Relaxed crystal structures

U2NiSb4 (P-4m2), relaxed in r2SCAN:
{"group": "P-4m2", "cell": {"a": 4.34, "c": 9.317}, "sites": [["U", "2g", 0, 0.5, 0.2322], ["Ni", "1a", 0, 0, 0], ["Sb", "1c", 0.5, 0.5, 0.5], ["Sb", "1d", 0, 0, 0.5], ["Sb", "2g", 0, 0.5, 0.8629]]}

LiGdCu2Sb2 (P-3m1), relaxed in r2SCAN:
{"group": "P-3m1", "cell": {"a": 4.382, "c": 7.127}, "sites": [["Li", "1a", 0, 0, 0], ["Gd", "1b", 0, 0, 0.5], ["Cu", "2d", "1/3", "2/3", 0.1627], ["Sb", "2d", "1/3", "2/3", 0.7621]]}

LiGdCu2Sb2 (P3m1), relaxed in r2SCAN:
{"group": "P3m1", "cell": {"a": 4.404, "c": 7.166}, "sites": [["Li", "1a", 0, 0, 0.03], ["Gd", "1a", 0, 0, 0.5356], ["Cu", "1b", "1/3", "2/3", 0.3337], ["Cu", "1c", "2/3", "1/3", 0.869], ["Sb", "1b", "1/3", "2/3", 0.7768], ["Sb", "1c", "2/3", "1/3", 0.2454]]}

GdCuSb2 (P4/nmm), relaxed in r2SCAN:
{"group": "P4/nmm", "origin": 2, "cell": {"a": 4.284, "c": 10.087}, "sites": [["Gd", "2c", 0.25, 0.25, 0.2522], ["Cu", "2a", 0.75, 0.25, 0], ["Sb", "2b", 0.75, 0.25, 0.5], ["Sb", "2c", 0.25, 0.25, 0.8452]]}

LaCuSb2 (P4/nmm), relaxed in r2SCAN:
{"group": "P4/nmm", "origin": 2, "cell": {"a": 4.377, "c": 10.492}, "sites": [["La", "2c", 0.25, 0.25, 0.2509], ["Cu", "2a", 0.75, 0.25, 0], ["Sb", "2b", 0.75, 0.25, 0.5], ["Sb", "2c", 0.25, 0.25, 0.8567]]}
